Relaxed structures: P21212 Pd7Se4(110) on P63/mmc Ti2GaC(0001)

1 cell of Pd7Se4(110) on 8 of Ti2GaC(0001), with [001] along [1-100]; the film is strained by −0.1% and −1.5% in the plane and +1.2% along its normal. The learned potential PET-MAD placed the film on the substrate, for up to three pairs of terminations. DFT then relaxed up to 6 Å on each side of the interface, with the rest of the substrate held and the rest of the film rigid, and the same atoms of each slab alone.

The interface (16 C, 16 Ga, 28 Pd, 16 Se and 32 Ti atoms), relaxed in r2SCAN+rVV10:
108
Lattice="0 5.3077 0 -12.2575 0 0 0 0 38.4" pbc="T T F"
Ga -12.256 1.769 7.529
Ga -9.192 1.769 7.529
Ga -6.127 1.769 7.529
Ga -3.063 1.769 7.529
Ga -10.724 4.423 7.529
Ga -7.66 4.423 7.529
Ga -4.595 4.423 7.529
Ga -1.531 4.423 7.529
Ti -10.727 0.885 9.655
Ti -7.663 0.885 9.655
Ti -4.598 0.885 9.655
Ti -1.534 0.885 9.655
Ti -9.195 3.539 9.655
Ti -6.131 3.539 9.655
Ti -3.066 3.539 9.655
Ti -0.002 3.539 9.655
C -10.727 2.653 10.811
C -7.663 2.653 10.811
C -4.599 2.653 10.811
C -1.534 2.653 10.811
C -9.195 5.307 10.811
C -6.131 5.307 10.811
C -3.067 5.307 10.811
C -0.002 5.307 10.811
Ti -9.196 1.769 11.952
Ti -6.131 1.769 11.952
Ti -3.067 1.769 11.952
Ti -0.002 1.769 11.952
Ti -10.728 4.423 11.952
Ti -7.663 4.423 11.952
Ti -4.599 4.423 11.952
Ti -1.535 4.423 11.952
Ga -10.725 0.885 14.11
Ga -7.661 0.885 14.11
Ga -4.597 0.885 14.11
Ga -1.532 0.885 14.11
Ga -9.193 3.538 14.11
Ga -6.129 3.538 14.11
Ga -3.064 3.538 14.11
Ga 0 3.538 14.11
Ti -12.252 1.771 16.317
Ti -9.204 1.759 16.297
Ti -6.129 1.752 16.261
Ti -3.038 1.776 16.259
Ti -10.729 4.41 16.312
Ti -7.67 4.401 16.298
Ti -4.595 4.418 16.251
Ti -1.5 4.426 16.294
C -3.044 0.005 17.388
C -7.663 2.62 17.419
C -4.583 2.65 17.381
C -6.123 5.283 17.419
C -10.742 2.659 17.479
C -1.52 2.663 17.467
C -12.253 5.298 17.475
C -9.189 5.291 17.455
Ti -4.562 0.878 18.513
Ti -6.106 3.484 18.546
Ti -3.069 3.54 18.519
Ti -10.712 0.895 18.575
Ti -7.637 0.897 18.567
Ti -1.545 0.907 18.587
Ti -9.203 3.511 18.593
Ti 0.001 3.547 18.658
Se -4.707 4.436 20.485
Pd -3.387 2.117 20.646
Se -7.702 3.184 20.643
Se -10.629 4.524 20.6
Pd -6.059 1.347 20.672
Pd -2.199 4.981 20.733
Pd -9.142 1.216 20.8
Pd -12.154 1.153 20.897
Se -1.294 2.918 21.752
Pd -7.326 4.868 22.44
Pd -4.266 0.424 22.571
Pd -10.716 2.903 22.558
Pd -5.154 3.119 22.801
Pd -0.395 4.753 23.224
Se -6.313 1.252 23.881
Pd -2.609 2.916 24.022
Pd -8.897 1.272 24.085
Se -8.932 3.873 24.09
Se -2.525 0.287 24.178
Se -11.37 1.249 24.298
Pd -4.971 4.815 25.055
Pd -6.981 2.99 25.467
Pd -0.181 3.068 25.528
Pd -10.394 4.852 25.895
Pd -2.243 1.372 26.397
Se -3.878 3.186 26.444
Pd -8.542 1.343 26.984
Pd -5.333 1.362 27.01
Se -6.936 4.859 27.02
Se -0.823 4.817 27.07
Se -9.902 3.205 27.623
Pd -11.549 1.341 27.671
Pd -3.41 4.877 28.184
Pd -1.408 2.925 28.515
Pd -7.029 3.01 28.624
Pd -8.883 4.965 29.114
Pd -11.115 3.214 29.797
Pd -5.093 1.248 29.863
Se -2.525 1.244 29.878
Se -5.133 4.081 29.868
Se -11.049 0.556 30.016
Se -7.528 1.332 30.29
Pd -0.965 4.818 30.419
Pd -3.108 3.33 30.899

The strained slab of P21212 Pd7Se4(110) alone (28 Pd and 16 Se atoms), relaxed in r2SCAN+rVV10:
44
Lattice="0 5.3077 0 -12.2575 0 0 0 0 24" pbc="T T F"
Se -4.328 4.814 6.242
Pd -5.973 1.189 6.879
Pd -3.585 2.539 7.134
Se -7.528 2.982 7.161
Se -10.615 4.681 7.339
Pd -2.188 5.154 7.274
Pd -12.117 1.212 7.698
Pd -9.064 1.211 7.659
Se -1.46 2.964 8.204
Pd -7.191 4.836 8.717
Pd -4.328 0.358 8.792
Pd -10.647 2.966 9.097
Pd -5.239 3.071 9.235
Pd -0.421 4.704 9.624
Se -6.285 1.182 10.284
Pd -2.626 2.909 10.412
Se -2.602 0.356 10.5
Pd -8.824 1.204 10.509
Se -8.801 3.913 10.477
Se -11.338 1.191 10.742
Pd -4.918 4.787 11.408
Pd -6.937 2.949 11.858
Pd -0.137 3.027 11.919
Pd -10.35 4.811 12.287
Pd -2.199 1.331 12.788
Se -3.834 3.144 12.835
Pd -8.498 1.301 13.375
Pd -5.289 1.32 13.401
Se -6.892 4.817 13.411
Se -0.779 4.776 13.461
Se -9.858 3.163 14.014
Pd -11.505 1.299 14.062
Pd -3.366 4.836 14.575
Pd -1.364 2.884 14.906
Pd -6.985 2.968 15.015
Pd -8.839 4.923 15.505
Pd -11.071 3.172 16.188
Pd -5.048 1.206 16.255
Se -2.481 1.202 16.269
Se -5.089 4.039 16.259
Se -11.005 0.514 16.407
Se -7.484 1.29 16.681
Pd -0.921 4.776 16.81
Pd -3.064 3.288 17.29

The interface (16 C, 16 Ga, 28 Pd, 16 Se and 32 Ti atoms), relaxed in r2SCAN+rVV10:
108
Lattice="0 5.3077 0 -12.2575 0 0 0 0 38.4" pbc="T T F"
Ga -12.256 1.769 7.682
Ga -9.192 1.769 7.682
Ga -6.127 1.769 7.682
Ga -3.063 1.769 7.682
Ga -10.724 4.423 7.682
Ga -7.66 4.423 7.682
Ga -4.595 4.423 7.682
Ga -1.531 4.423 7.682
Ti -10.727 0.885 9.808
Ti -7.663 0.885 9.808
Ti -4.598 0.885 9.808
Ti -1.534 0.885 9.808
Ti -9.195 3.539 9.808
Ti -6.131 3.539 9.808
Ti -3.066 3.539 9.808
Ti -0.002 3.539 9.808
C -10.727 2.653 10.965
C -7.663 2.653 10.965
C -4.599 2.653 10.965
C -1.534 2.653 10.965
C -9.195 5.307 10.965
C -6.131 5.307 10.965
C -3.067 5.307 10.965
C -0.002 5.307 10.965
Ti -9.196 1.769 12.105
Ti -6.131 1.769 12.105
Ti -3.067 1.769 12.105
Ti -0.002 1.769 12.105
Ti -10.728 4.423 12.105
Ti -7.663 4.423 12.105
Ti -4.599 4.423 12.105
Ti -1.535 4.423 12.105
Ga -10.725 0.885 14.264
Ga -7.661 0.885 14.264
Ga -4.597 0.885 14.264
Ga -1.532 0.885 14.264
Ga -9.193 3.538 14.264
Ga -6.129 3.538 14.264
Ga -3.064 3.538 14.264
Ga 0 3.538 14.264
Ti -9.175 1.779 16.418
Ti -6.128 1.754 16.442
Ti -3.048 1.781 16.45
Ti -10.735 4.449 16.425
Ti -7.642 4.408 16.438
Ti -4.591 4.405 16.449
Ti -1.518 4.428 16.449
Ti -0.008 1.793 16.453
C -9.183 0.017 17.537
C -10.726 2.684 17.537
C -12.247 0.03 17.587
C -3.044 0.013 17.593
C -7.646 2.641 17.591
C -4.594 2.634 17.582
C -1.523 2.672 17.64
C -6.134 5.267 17.597
Ti -10.685 0.94 18.693
Ti -7.659 0.854 18.727
Ti -4.604 0.855 18.684
Ti -1.517 0.877 18.744
Ti -9.211 3.561 18.654
Ti -3.062 3.555 18.731
Ti -6.114 3.49 18.785
Ti -12.244 3.598 18.763
Se -3.681 2.018 20.747
Pd -8.479 2.281 20.776
Se -10.848 2.901 20.793
Se -1.698 4.462 20.756
Pd -9.529 5.099 20.846
Pd -12.061 0.71 20.9
Pd -6.025 1.358 20.902
Pd -4.509 4.395 21.048
Se -7.096 4.398 21.098
Pd -0.518 2.886 22.427
Pd -2.455 0.821 22.544
Pd -8.002 0.847 22.922
Pd -6.184 2.975 23.11
Pd -10.228 4.646 23.548
Se -11.842 1.094 23.83
Se -2.633 2.792 24.128
Se -8.716 2.824 24.2
Pd -4.223 4.639 24.159
Pd -1.106 4.649 24.378
Se -5.614 1.227 24.795
Pd -7.276 4.687 24.946
Pd -11.38 2.923 25.376
Pd -2.668 1.031 25.846
Pd -9.392 1.059 25.772
Pd -4.655 2.904 26.375
Se -10.494 4.587 26.948
Pd -6.877 1.109 27.138
Se -0.672 1.926 27.108
Se -6.875 3.787 27.138
Pd -0.752 4.614 27.111
Se -3.309 4.626 27.489
Pd -9.118 2.792 27.918
Pd -11.121 1.07 28.621
Pd -4.449 1.201 28.627
Pd -2.23 2.768 28.816
Se -8.214 0.969 29.319
Pd -6.356 4.687 29.413
Pd -9.721 4.474 29.957
Pd -0.409 4.511 29.974
Pd -3.615 4.538 30.297
Se -1.962 0.961 30.449
Se -5.252 2.703 30.38
Se -11.168 2.657 30.508
Pd -7.736 2.786 30.757

The strained slab of P21212 Pd7Se4(110) alone (28 Pd and 16 Se atoms), relaxed in r2SCAN+rVV10:
44
Lattice="0 5.3077 0 -12.2575 0 0 0 0 24" pbc="T T F"
Se -10.894 2.531 6.723
Se -3.988 1.624 7.11
Pd -8.594 2.128 7.179
Se -1.67 4.527 7.274
Pd -9.723 4.631 7.384
Se -7.316 4.287 7.648
Pd -11.984 0.618 7.802
Pd -3.699 3.591 8.388
Pd -5.427 0.359 8.479
Pd -0.076 3.247 8.678
Pd -2.436 0.909 8.891
Pd -8.095 0.717 9.276
Pd -6.247 2.877 9.414
Se -11.797 1.194 10.231
Pd -10.22 4.646 10.159
Se -8.678 2.765 10.662
Se -2.588 2.819 10.661
Pd -1.053 4.685 10.741
Pd -4.2 4.694 10.864
Se -5.657 1.264 11.33
Pd -7.228 4.653 11.36
Pd -11.385 2.926 11.89
Pd -2.631 1.023 12.341
Pd -9.354 1.052 12.267
Pd -4.617 2.897 12.869
Se -10.456 4.579 13.443
Pd -6.839 1.101 13.633
Se -0.634 1.919 13.603
Se -6.837 3.779 13.633
Pd -0.714 4.606 13.606
Se -3.271 4.618 13.984
Pd -9.08 2.784 14.412
Pd -11.083 1.062 15.116
Pd -4.411 1.194 15.122
Pd -2.192 2.76 15.311
Se -8.176 0.961 15.814
Pd -6.318 4.679 15.908
Pd -9.683 4.466 16.452
Pd -0.371 4.503 16.468
Pd -3.577 4.53 16.792
Se -1.924 0.953 16.944
Se -5.214 2.695 16.874
Se -11.13 2.649 17.003
Pd -7.698 2.778 17.252

The interface (16 C, 16 Ga, 28 Pd, 16 Se and 32 Ti atoms), relaxed in r2SCAN+rVV10:
108
Lattice="0 5.3077 0 -12.2575 0 0 0 0 38.4" pbc="T T F"
Ga -12.256 1.769 7.497
Ga -9.192 1.769 7.497
Ga -6.127 1.769 7.497
Ga -3.063 1.769 7.497
Ga -10.724 4.423 7.497
Ga -7.66 4.423 7.497
Ga -4.595 4.423 7.497
Ga -1.531 4.423 7.497
Ti -10.727 0.885 9.623
Ti -7.663 0.885 9.623
Ti -4.598 0.885 9.623
Ti -1.534 0.885 9.623
Ti -9.195 3.539 9.623
Ti -6.131 3.539 9.623
Ti -3.066 3.539 9.623
Ti -0.002 3.539 9.623
C -10.727 2.653 10.779
C -7.663 2.653 10.779
C -4.599 2.653 10.779
C -1.534 2.653 10.779
C -9.195 5.307 10.779
C -6.131 5.307 10.779
C -3.067 5.307 10.779
C -0.002 5.307 10.779
Ti -9.196 1.769 11.92
Ti -6.131 1.769 11.92
Ti -3.067 1.769 11.92
Ti -0.002 1.769 11.92
Ti -10.728 4.423 11.92
Ti -7.663 4.423 11.92
Ti -4.599 4.423 11.92
Ti -1.535 4.423 11.92
Ga -10.725 0.885 14.078
Ga -7.661 0.885 14.078
Ga -4.597 0.885 14.078
Ga -1.532 0.885 14.078
Ga -9.193 3.538 14.078
Ga -6.129 3.538 14.078
Ga -3.064 3.538 14.078
Ga 0 3.538 14.078
Ti -6.12 1.747 16.243
Ti -3.059 1.766 16.238
Ti -7.658 4.424 16.245
Ti -4.606 4.42 16.245
Ti -12.243 1.761 16.259
Ti -9.2 1.764 16.256
Ti -10.721 4.43 16.266
Ti -1.519 4.425 16.254
C -12.24 0.013 17.43
C -3.075 0.009 17.36
C -7.654 2.644 17.373
C -4.591 2.637 17.387
C -10.721 2.658 17.418
C -1.523 2.65 17.385
C -9.192 5.304 17.415
C -6.126 5.293 17.41
Ti -7.664 0.885 18.533
Ti -1.548 0.875 18.528
Ti -12.236 3.525 18.533
Ti -9.164 3.528 18.533
Ti -6.143 3.491 18.517
Ti -3.092 3.561 18.481
Ti -10.7 0.891 18.602
Ti -4.584 0.894 18.574
Se -0.236 1.829 20.531
Se -10.566 4.399 20.547
Pd -2.659 2.407 20.593
Se -7.446 4.412 20.552
Pd -6.177 1.293 20.673
Pd -8.768 2.111 20.718
Se -3.16 5.21 20.687
Pd -5.04 3.671 20.874
Pd -0.8 4.53 20.916
Pd -10.771 1.021 22.186
Pd -4.173 1.275 22.501
Pd -2.088 3.121 23.091
Se -7.999 1.467 23.208
Pd -6.344 5.005 23.249
Se -10.86 2.963 23.777
Se -4.924 3.109 23.851
Pd -9.29 4.826 23.865
Pd -0.165 4.803 23.863
Se -1.642 1.296 24.546
Pd -3.43 4.94 24.507
Pd -7.449 3.095 24.97
Pd -5.436 1.237 25.392
Pd -10.97 1.209 25.466
Pd -0.686 3.071 25.988
Se -6.54 4.77 26.565
Pd -2.934 1.325 26.742
Se -2.935 3.913 26.717
Pd -9.046 4.794 26.74
Se -8.974 2.112 26.761
Se -11.599 4.794 27.093
Pd -5.171 2.996 27.548
Pd -0.446 1.362 28.237
Pd -7.128 1.227 28.264
Pd -10.54 2.994 28.496
Pd -2.494 4.869 28.913
Se -4.311 1.193 28.979
Pd -8.722 4.738 29.639
Pd -5.694 4.606 29.654
Se -1.155 3.039 29.907
Se -7.25 2.865 30.102
Pd -11.75 4.839 30.102
Se -10.149 1.284 30.198
Pd -3.647 2.941 30.444
Pd -1.628 0.94 30.963

The strained slab of P21212 Pd7Se4(110) alone (28 Pd and 16 Se atoms), relaxed in r2SCAN+rVV10:
44
Lattice="0 5.3077 0 -12.2575 0 0 0 0 24" pbc="T T F"
Se -11.771 1.907 6.597
Se -10.12 4.681 6.999
Se -6.858 4.207 7.188
Se -2.629 4.546 7.199
Pd -0.161 3.997 7.511
Pd -6.562 1.357 7.661
Pd -1.304 1.106 7.908
Pd -4.706 3.441 7.851
Pd -8.766 3.105 8.27
Pd -3.967 0.843 8.642
Pd -10.629 1.138 8.61
Pd -2.255 3.176 9.228
Se -7.871 1.34 9.8
Pd -6.23 4.82 9.794
Se -4.679 2.898 10.283
Se -10.914 2.972 10.291
Pd -0.239 4.832 10.309
Pd -9.33 4.8 10.355
Se -1.692 1.387 10.938
Pd -3.402 4.91 10.976
Pd -7.429 3.044 11.486
Pd -10.952 1.182 11.936
Pd -5.417 1.21 11.861
Pd -0.667 3.044 12.458
Se -6.521 4.742 13.034
Pd -2.916 1.297 13.211
Se -8.955 2.085 13.23
Se -2.916 3.885 13.187
Pd -9.028 4.766 13.209
Se -11.581 4.766 13.563
Pd -5.153 2.968 14.017
Pd -7.109 1.2 14.733
Pd -0.428 1.334 14.707
Pd -10.521 2.966 14.965
Se -4.293 1.166 15.448
Pd -2.475 4.842 15.382
Pd -5.676 4.579 16.123
Pd -8.704 4.71 16.109
Se -1.136 3.011 16.376
Se -7.232 2.837 16.571
Pd -11.732 4.812 16.571
Se -10.13 1.256 16.668
Pd -3.629 2.913 16.913
Pd -1.61 0.913 17.432
